Relaxed point defects in GaOF (Pnma)

Each is one defect in a periodic cell, named by the atoms that it adds and removes. Nearby atoms may have rearranged, and its site needn't be the most stable one. Unless it was free, the lattice is the bulk crystal's, which may come from another functional.

Ga in place of one F atom (F23Ga25O24, charge +4), loosely relaxed in r2SCAN:
72
Lattice="0 0 9.7458 0 9.134 4.8729 -9.1732 0 4.8729" pbc="T T T"
Ga -3.202 0.757 2.701
F -5.196 0.756 3.284
O -2.691 2.242 3.703
F -0.306 0.767 4.104
F -0.4 3.71 4.069
F -0.453 6.783 4.055
Ga -7.579 0.756 4.841
Ga -1.507 2.313 5.121
Ga -1.469 5.328 5.198
Ga -1.638 8.309 5.312
O -6.567 3.715 5.976
O -1.988 3.805 6.122
O -6.411 0.757 6.18
O -1.993 6.797 6.236
O -1.554 0.759 6.331
F -4.018 2.129 6.444
F -4.269 5.428 6.567
Ga -6.153 5.291 6.919
Ga -5.893 2.323 7.066
Ga -3.089 0.758 7.615
Ga -3.03 3.804 7.646
Ga -3.202 6.824 7.684
F -4.927 3.683 8.118
F -5.089 7.114 8.234
F -4.971 0.759 8.28
O -7.19 2.366 8.45
O -7.179 5.363 8.47
O -2.479 2.25 8.551
O -2.67 5.325 8.635
O -2.69 8.408 8.576
F -0.45 3.856 8.935
F -0.401 6.945 8.941
Ga -7.552 0.76 9.162
Ga -7.694 3.86 9.444
Ga -7.779 6.866 9.411
Ga -1.509 8.338 9.995
Ga -1.472 5.322 10.072
Ga -1.638 2.341 10.183
F -8.875 8.575 10.444
F -8.726 5.324 10.598
F -8.829 2.344 10.827
O -6.575 3.776 10.927
O -6.564 6.938 10.851
O -6.844 0.759 10.976
O -1.967 0.758 11.034
O -1.989 6.846 10.995
O -1.994 3.851 11.11
F -4.206 2.149 11.255
F -4.016 8.525 11.316
F -4.27 5.225 11.441
Ga -6.154 5.36 11.787
Ga -8.598 0.762 11.903
Ga -6.014 2.297 11.896
Ga -5.891 8.328 11.942
Ga -3.031 6.845 12.52
Ga -3.201 3.828 12.56
F -4.925 6.97 12.993
F -5.087 3.534 13.105
O -7.552 2.093 13.203
O -7.178 5.291 13.339
O -7.191 8.287 13.323
O -2.476 8.4 13.424
O -2.673 5.326 13.511
Ga -7.772 3.784 14.274
Ga -7.697 6.792 14.319
F -8.878 2.055 15.315
F -8.729 5.33 15.466
F -8.83 8.314 15.696
O -6.577 6.874 15.802
F -4.207 8.495 16.131
Ga -6.018 8.352 16.772
O -7.557 8.556 18.076

Ga in place of one F atom (F23Ga25O24, charge -2), loosely relaxed in r2SCAN:
72
Lattice="0 0 9.7458 0 9.134 4.8729 -9.1732 0 4.8729" pbc="T T T"
Ga -3.182 0.722 2.459
F -4.916 0.714 3.412
O -2.536 2.243 3.356
F -0.203 6.479 3.825
F -0.325 3.792 3.912
F -0.257 0.746 3.954
Ga -1.465 5.311 4.832
Ga -1.495 2.257 4.887
Ga -7.976 0.934 4.958
O -2.1 0.694 5.748
O -2.085 6.842 5.686
O -2.104 3.787 5.775
F -8.764 2.924 6.219
O -6.788 0.838 6.428
F -4.244 2.21 6.36
O -6.447 3.917 6.407
F -4.266 5.46 6.394
Ga -3.082 6.815 7.248
Ga -3.212 0.724 7.302
Ga -6.033 2.331 7.266
Ga -2.95 3.718 7.429
Ga -5.979 5.424 7.353
Ga -0.168 0.409 7.789
F -4.959 0.852 8.237
O -2.337 2.149 8.212
O -2.45 5.32 8.204
O -2.536 8.328 8.196
F -4.711 3.762 8.255
F -4.882 6.889 8.303
F -0.304 6.87 8.748
O -7.066 2.366 8.824
F -0.214 3.946 8.813
O -7.013 5.358 8.892
O -7.219 8.455 8.859
Ga -7.629 0.819 9.669
Ga -7.723 3.861 9.734
Ga -1.487 8.299 9.705
Ga -1.429 5.263 9.768
Ga -7.774 6.885 9.755
Ga -1.19 2.121 9.886
F -8.884 2.349 10.615
O -2.08 3.707 10.579
O -2.113 6.8 10.624
O -2.192 0.741 10.685
F -8.885 5.227 10.726
F -8.81 8.068 10.875
F -4.463 8.45 11.129
F -4.294 5.299 11.167
O -6.634 6.814 11.235
O -6.656 0.794 11.259
F -4.359 2.293 11.292
O -6.692 3.813 11.296
Ga -3.106 3.741 12.131
Ga -3.195 6.76 12.148
Ga -6.161 8.396 12.061
Ga -6.115 2.315 12.227
Ga -6.055 5.326 12.177
O -2.529 5.26 13.035
F -4.857 3.858 13.103
F -4.948 6.755 13.071
O -2.89 8.292 13.077
O -7.077 5.367 13.739
O -7.061 8.398 13.695
O -6.96 2.375 13.854
Ga -1.502 8.412 14.485
Ga -7.685 6.881 14.605
Ga -7.647 3.881 14.709
F -8.883 8.245 15.479
F -8.868 5.479 15.582
F -4.35 8.361 16.134
O -6.673 6.906 16.185
Ga -6.091 8.417 17.11

Ga in place of one F atom (F23Ga25O24, charge +3, atomic moments summing to 0.7 μB), loosely relaxed in r2SCAN:
72
Lattice="0 0 9.7458 0 9.134 4.8729 -9.1732 0 4.8729" pbc="T T T"
Ga -3.196 0.763 2.574
F -5.085 0.764 3.315
O -2.653 2.257 3.546
F -0.328 0.764 4.012
F -0.362 3.725 4.033
F -0.383 6.817 4.045
Ga -7.554 0.763 4.89
Ga -1.538 2.303 5.015
Ga -1.465 5.323 5.095
O -2.03 3.802 5.996
O -1.825 0.763 6.09
O -2.026 6.809 6.084
O -6.602 3.749 6.17
O -6.484 0.763 6.324
F -4.128 2.201 6.436
F -4.26 5.367 6.494
Ga -6.103 5.309 7.076
Ga -5.938 2.322 7.201
Ga -3.117 0.764 7.509
Ga -3.063 3.802 7.528
Ga -3.159 6.819 7.566
F -4.912 3.728 8.202
F -4.996 6.981 8.231
F -4.92 0.764 8.319
O -2.458 2.26 8.421
O -2.651 8.404 8.421
O -2.598 5.317 8.493
O -7.146 2.335 8.641
O -7.141 5.347 8.617
O -7.321 8.443 8.57
F -0.383 3.841 8.918
F -0.361 6.935 8.907
Ga -7.634 0.762 9.363
Ga -7.696 3.853 9.567
Ga -7.723 6.851 9.552
Ga -1.536 8.359 9.889
Ga -1.596 2.348 10.039
Ga -1.464 5.338 9.97
F -8.89 8.583 10.495
F -8.779 5.311 10.646
F -8.886 2.282 10.794
O -2.033 0.763 10.852
O -2.029 6.859 10.87
O -2.025 3.851 10.957
O -6.604 6.906 11.043
O -6.616 3.79 11.076
O -6.918 0.761 11.173
F -4.278 2.187 11.227
F -4.129 8.461 11.309
F -4.261 5.292 11.365
Ga -6.024 2.312 12.027
Ga -6.102 5.348 11.952
Ga -8.755 0.766 12.085
Ga -5.941 8.335 12.068
Ga -3.16 3.842 12.435
Ga -3.064 6.859 12.402
F -4.998 3.678 13.101
F -4.913 6.931 13.073
O -2.459 8.401 13.294
O -7.323 2.215 13.44
O -2.599 5.343 13.363
O -7.142 5.311 13.491
O -7.145 8.324 13.512
Ga -7.724 3.806 14.426
Ga -7.695 6.806 14.438
Ga -1.596 8.311 14.912
F -8.89 2.075 15.368
F -8.777 5.347 15.519
F -8.884 8.38 15.665
O -6.617 6.868 15.948
F -4.279 8.472 16.103
Ga -6.025 8.344 16.903

Ga in place of one O atom (F24Ga25O23, charge +1), loosely relaxed in r2SCAN:
72
Lattice="0 0 9.7458 0 9.134 4.8729 -9.1732 0 4.8729" pbc="T T T"
Ga -3.231 0.757 2.494
F -5.066 0.752 3.282
O -2.643 2.268 3.44
F -0.228 0.921 3.812
F -0.358 4.063 3.845
F -0.353 6.911 3.977
Ga -7.539 0.773 4.844
Ga -1.696 2.021 5.032
Ga -1.453 5.227 5.022
Ga -1.404 8.312 5.18
O -2.098 3.687 5.904
O -2.029 6.764 5.97
O -6.484 3.827 6.144
O -6.495 0.769 6.324
F -4.272 5.386 6.448
F -4.108 2.013 6.515
Ga -6.113 5.393 7.074
Ga -5.983 2.369 7.16
Ga -3.008 3.762 7.511
Ga -3.152 6.799 7.46
Ga -3.326 0.757 7.875
F -4.828 3.644 8.169
F -4.997 6.974 8.155
O -2.637 8.374 8.313
O -2.423 2.238 8.44
O -2.65 5.302 8.438
F -5.053 0.731 8.529
O -7.127 2.374 8.602
O -7.099 5.354 8.641
O -7.224 8.416 8.634
F -0.36 6.508 8.672
F -0.349 3.734 8.853
F -0.259 0.768 9.22
Ga -7.632 0.768 9.308
Ga -7.779 3.847 9.538
Ga -7.703 6.854 9.59
Ga -1.46 5.414 9.878
Ga -1.854 8.641 9.984
Ga -1.4 2.336 10.053
F -8.942 2.521 10.518
F -8.789 5.379 10.655
O -2.02 0.757 10.843
O -2.031 3.883 10.838
O -2.111 6.944 10.787
F -8.739 8.251 10.77
O -6.832 0.761 11.05
O -6.649 3.783 11.044
O -6.476 6.838 11.014
F -4.308 2.185 11.17
F -4.253 5.293 11.337
F -4.102 8.636 11.364
Ga -9.082 0.691 11.972
Ga -6.096 2.281 11.977
Ga -6.09 5.28 11.962
Ga -5.987 8.301 12.028
Ga -3.145 3.842 12.334
Ga -3.014 6.866 12.402
F -4.978 3.685 13.034
F -4.838 7.02 13.05
O -2.63 5.333 13.32
O -2.426 8.402 13.311
O -7.182 8.302 13.433
O -7.214 2.253 13.507
O -7.084 5.312 13.522
Ga -7.806 6.818 14.381
Ga -7.705 3.81 14.462
F -9.003 8.182 15.231
F -8.798 5.281 15.53
F -8.732 2.407 15.65
O -6.696 6.897 15.912
F -4.307 8.462 16.042
Ga -6.095 8.381 16.849

Ga in place of one O atom (F24Ga25O23, charge +3), loosely relaxed in r2SCAN:
72
Lattice="0 0 9.7458 0 9.134 4.8729 -9.1732 0 4.8729" pbc="T T T"
Ga -3.179 0.76 2.395
F -4.908 0.761 3.325
O -2.564 2.253 3.344
F -0.339 0.772 3.997
F -0.301 3.704 3.977
F -0.309 6.895 3.975
Ga -7.549 0.76 4.83
Ga -1.451 2.327 4.775
Ga -1.482 5.313 4.954
O -2.084 3.748 5.805
O -2.074 6.824 5.859
O -6.643 3.822 6.311
O -6.603 0.762 6.416
F -4.255 5.274 6.404
F -4.236 2.082 6.507
Ga -1.003 0.779 6.896
Ga -6.045 5.357 7.187
Ga -6.13 2.336 7.264
Ga -3.085 3.784 7.366
Ga -3.132 6.824 7.385
Ga -3.492 0.757 7.757
O -2.337 2.189 8.184
F -4.85 3.671 8.223
F -4.893 6.85 8.194
O -2.557 8.406 8.227
O -2.485 5.303 8.268
F -5.098 0.769 8.598
F -0.186 0.756 8.576
O -7.081 5.354 8.723
O -7.218 2.319 8.769
F -0.305 3.758 8.848
O -7.065 8.383 8.764
F -0.304 6.959 8.863
Ga -7.67 6.866 9.629
Ga -7.608 0.762 9.654
Ga -7.653 3.881 9.652
Ga -1.459 8.34 9.675
Ga -1.479 5.345 9.828
Ga -1.439 2.334 9.881
O -2.063 0.761 10.626
F -8.855 5.293 10.612
F -8.834 8.481 10.615
O -2.08 3.83 10.72
O -2.09 6.904 10.681
F -8.939 2.135 10.895
O -6.642 0.763 11.203
F -4.265 2.27 11.201
O -6.648 3.783 11.185
O -6.648 6.834 11.183
F -4.259 5.378 11.275
F -4.244 8.574 11.38
Ga -6.029 2.278 12.093
Ga -6.048 5.301 12.06
Ga -6.134 8.319 12.135
Ga -3.09 6.869 12.242
Ga -3.137 3.834 12.25
F -4.896 3.804 13.068
O -2.489 5.349 13.141
F -4.859 6.977 13.093
O -2.361 8.455 13.075
O -7.068 2.272 13.637
O -7.084 5.303 13.597
O -7.216 8.34 13.641
Ga -7.668 3.79 14.504
Ga -7.656 6.777 14.525
Ga -1.443 8.32 14.755
F -8.833 2.175 15.489
F -8.854 5.359 15.488
F -8.933 8.533 15.759
O -6.648 6.874 16.056
F -4.262 8.388 16.076
Ga -6.03 8.381 16.963

Ga in place of one O atom (F24Ga25O23, charge -1), loosely relaxed in r2SCAN:
72
Lattice="0 0 9.7458 0 9.134 4.8729 -9.1732 0 4.8729" pbc="T T T"
Ga -3.259 0.768 2.511
F -5.08 0.764 3.325
O -2.679 2.317 3.356
F -0.307 3.875 3.874
F -0.355 6.863 4.011
Ga -1.471 2.09 4.781
Ga -7.644 0.772 4.852
Ga -1.448 5.247 5.02
Ga -1.475 8.305 5.218
O -1.973 3.693 5.884
O -1.973 6.751 6.066
O -6.579 3.812 6.239
O -6.535 0.77 6.29
F -4.19 2.395 6.333
F -4.258 5.448 6.36
Ga -0.157 0.757 6.914
Ga -5.904 2.325 7.144
Ga -6.045 5.356 7.131
Ga -3.017 3.738 7.418
Ga -2.916 0.624 7.548
Ga -3.148 6.815 7.505
F -4.838 0.66 8.11
F -4.847 3.873 8.163
F -4.998 6.901 8.209
F -9.154 1.081 8.403
O -2.52 2.245 8.437
O -2.605 5.287 8.393
O -2.739 8.41 8.408
O -6.859 2.339 8.72
O -7.12 5.357 8.659
F -0.307 6.588 8.715
O -7.224 8.388 8.707
F -0.349 3.755 8.85
F -0.335 0.746 9.175
Ga -7.591 0.77 9.36
Ga -7.648 3.827 9.557
Ga -7.726 6.828 9.644
Ga -1.459 5.47 9.863
Ga -1.485 2.337 10.003
Ga -2.239 8.844 10.201
F -8.655 2.497 10.568
F -8.801 5.316 10.644
O -2.038 3.908 10.789
O -2.035 6.981 10.823
F -8.797 8.301 10.781
O -2.048 0.766 10.866
O -6.848 0.752 11.142
O -6.589 3.85 11.113
O -6.652 6.809 11.148
F -4.355 8.014 11.116
F -4.383 2.191 11.175
F -4.24 5.28 11.276
Ga -6.143 2.299 12.011
Ga -5.984 8.32 12.017
Ga -6.054 5.324 12.093
Ga -3.165 3.871 12.269
Ga -3.083 6.848 12.373
F -4.972 3.753 13.077
F -4.928 6.756 13.118
O -2.566 5.314 13.273
O -2.644 8.243 13.528
O -7.034 8.314 13.526
O -7.223 2.271 13.557
O -7.124 5.304 13.609
Ga -7.775 6.849 14.439
Ga -7.74 3.811 14.528
F -8.875 8.374 15.216
F -8.804 2.362 15.625
F -8.836 5.302 15.571
O -6.704 6.869 15.993
F -4.347 8.433 16.1
Ga -6.135 8.374 16.912

Ga in place of one O atom (F24Ga25O23, charge -3), loosely relaxed in r2SCAN:
72
Lattice="0 0 9.7458 0 9.134 4.8729 -9.1732 0 4.8729" pbc="T T T"
Ga -3.206 0.765 2.655
F -5.06 0.771 3.327
F -0.047 0.728 3.546
O -2.735 2.322 3.552
F -0.338 4.029 3.922
F -0.403 6.868 3.971
Ga -7.631 0.761 4.642
Ga -1.428 5.295 5.052
Ga -1.909 2.116 5.257
O -6.525 0.76 6.093
O -2.02 3.892 6.063
O -1.931 6.792 6.099
O -6.562 3.831 6.153
F -4.268 2.602 6.324
F -4.195 5.421 6.397
Ga -0.68 0.716 6.73
Ga -5.986 2.295 7.045
Ga -6.017 5.324 7.135
Ga -3.165 6.795 7.489
Ga -2.912 0.769 7.583
Ga -3.079 3.786 7.574
F -4.913 0.773 8.017
F -4.952 3.953 8.228
F -5.013 6.851 8.217
O -2.75 8.332 8.414
O -7.007 2.318 8.546
O -2.633 5.333 8.501
O -7.188 5.361 8.586
O -7.227 8.352 8.561
O -2.747 2.37 8.73
F -0.4 3.808 8.849
F -0.344 6.696 8.834
F -0.353 0.779 9.191
Ga -7.682 0.768 9.401
Ga -7.688 3.802 9.479
Ga -7.741 6.834 9.581
Ga -1.425 5.352 9.926
Ga -1.492 2.314 10.095
Ga -1.868 8.5 10.083
F -8.499 2.426 10.477
F -8.758 5.401 10.675
F -8.767 8.257 10.696
O -2.056 6.74 10.927
O -6.564 0.775 10.971
O -1.998 0.761 10.995
O -6.532 3.857 10.99
O -1.928 3.861 10.973
O -6.564 6.832 11.019
F -4.264 8.083 11.204
F -4.263 2.269 11.251
F -4.221 5.202 11.261
Ga -6.113 2.309 11.916
Ga -5.985 8.361 11.923
Ga -6.033 5.326 11.99
Ga -3.16 3.859 12.367
Ga -3.081 6.879 12.452
F -5.025 3.781 13.09
F -4.958 6.702 13.085
O -7.231 2.307 13.443
O -2.652 5.327 13.384
O -6.996 8.345 13.431
O -7.197 5.3 13.452
O -2.753 8.294 13.606
Ga -7.669 6.856 14.36
Ga -7.738 3.826 14.46
Ga -1.497 8.34 14.967
F -8.421 8.222 15.424
F -8.753 5.271 15.545
F -8.767 2.417 15.585
O -6.485 6.781 15.851
F -4.277 8.394 16.128
Ga -6.134 8.352 16.764

Ga in place of one O atom (F24Ga25O23, charge +2, atomic moments summing to 0.8 μB), loosely relaxed in r2SCAN:
72
Lattice="0 0 9.7458 0 9.134 4.8729 -9.1732 0 4.8729" pbc="T T T"
Ga -3.167 0.757 2.498
F -5.048 0.757 3.263
O -2.649 2.257 3.475
F -0.295 0.915 3.837
F -0.356 3.869 3.978
F -0.36 6.894 3.991
Ga -7.662 0.765 4.93
Ga -1.454 5.241 5.042
Ga -1.684 2.072 5.059
O -2.078 3.707 5.928
O -2.023 6.788 5.974
O -6.543 3.784 6.143
O -6.511 0.764 6.328
F -4.154 2.097 6.449
F -4.262 5.364 6.448
Ga -6.099 5.338 7.071
Ga -5.99 2.344 7.173
Ga -3.073 3.808 7.486
Ga -3.104 6.832 7.49
Ga -3.262 0.762 7.685
F -4.896 3.719 8.169
F -4.961 6.983 8.185
F -5.01 0.736 8.41
O -2.493 2.267 8.391
O -2.602 5.32 8.429
O -2.615 8.405 8.363
O -7.133 2.354 8.637
O -7.116 5.354 8.629
O -7.285 8.462 8.585
F -0.338 6.666 8.793
F -0.353 3.75 8.861
F -0.366 0.769 8.984
Ga -7.685 0.752 9.276
Ga -7.737 3.856 9.561
Ga -7.708 6.869 9.551
Ga -1.449 5.418 9.896
Ga -1.469 2.341 9.974
Ga -1.847 8.648 10.05
F -8.791 5.353 10.646
F -8.934 2.327 10.699
F -8.774 8.393 10.698
O -2.007 0.762 10.808
O -2.021 3.873 10.836
O -2.085 6.942 10.808
O -6.539 6.867 11.012
O -6.872 0.754 11.1
O -6.648 3.781 11.076
F -4.284 2.199 11.169
F -4.254 5.299 11.329
F -4.147 8.567 11.298
Ga -8.653 0.736 11.985
Ga -6.018 2.306 12.018
Ga -6.094 5.319 11.953
Ga -5.989 8.315 12.037
Ga -3.118 3.824 12.34
Ga -3.064 6.832 12.379
F -4.893 6.947 13.037
F -4.965 3.677 13.053
O -2.583 5.318 13.303
O -2.495 8.385 13.265
O -7.287 2.191 13.453
O -7.093 5.297 13.516
O -7.174 8.294 13.469
Ga -7.707 3.786 14.426
Ga -7.757 6.793 14.422
Ga -1.472 8.319 14.851
F -8.961 8.374 15.403
F -8.788 5.289 15.532
F -8.771 2.261 15.577
O -6.667 6.881 15.947
F -4.274 8.455 16.052
Ga -6.016 8.345 16.891

Ga in place of one O atom (F24Ga25O23, charge -2, atomic moments summing to 0.7 μB), relaxed in r2SCAN:
72
Lattice="0 0 9.7458 0 9.134 4.8729 -9.1732 0 4.8729" pbc="T T T"
Ga -3.25 0.77 2.55
F -5.064 0.746 3.329
O -2.774 2.307 3.514
F -0.066 0.489 3.617
F -0.363 4.048 3.897
F -0.39 6.902 3.966
Ga -7.591 0.743 4.669
Ga -1.455 5.234 5.043
Ga -2.286 1.992 5.303
O -2.053 3.783 6.036
O -6.531 0.745 6.148
O -1.955 6.763 6.051
O -6.586 3.837 6.185
F -4.31 2.61 6.269
F -4.18 5.394 6.436
Ga -0.681 0.724 6.759
Ga -6.013 2.299 7.068
Ga -6.023 5.31 7.18
Ga -3.152 6.804 7.474
Ga -3.075 3.828 7.591
Ga -2.944 0.835 7.672
F -4.895 0.864 8.071
F -4.944 3.92 8.235
F -4.974 6.879 8.223
O -2.692 8.368 8.328
O -2.591 5.36 8.499
O -7.075 2.31 8.555
O -7.178 5.334 8.638
O -7.216 8.341 8.585
O -2.713 2.413 8.737
F -0.344 6.793 8.838
F -0.378 3.807 8.859
F -0.299 0.789 9.164
Ga -7.649 0.751 9.415
Ga -7.763 3.777 9.514
Ga -7.75 6.825 9.59
Ga -1.565 8.529 9.81
Ga -1.426 5.399 9.952
Ga -1.446 2.342 10.1
F -8.667 2.323 10.424
F -8.805 5.376 10.681
F -8.769 8.255 10.715
O -2.007 6.879 10.873
O -6.621 0.768 11.021
O -1.973 0.77 10.953
O -6.619 3.818 11.026
O -1.922 3.891 10.974
O -6.558 6.829 11.022
F -4.292 2.227 11.218
F -4.23 5.188 11.222
F -4.211 8.216 11.24
Ga -6.118 2.296 11.95
Ga -5.964 8.337 11.939
Ga -6.04 5.31 11.971
Ga -3.156 3.886 12.359
Ga -3.04 6.926 12.401
F -4.916 6.723 13.026
F -5.017 3.779 13.06
O -2.645 5.364 13.348
O -7.21 2.298 13.486
O -7.18 5.303 13.46
O -6.922 8.336 13.493
O -2.699 8.346 13.552
Ga -7.623 6.843 14.397
Ga -7.729 3.829 14.47
Ga -1.463 8.325 14.954
F -8.762 5.315 15.527
F -8.441 8.161 15.488
F -8.769 2.422 15.614
O -6.451 6.769 15.885
F -4.28 8.429 16.094
Ga -6.123 8.344 16.795
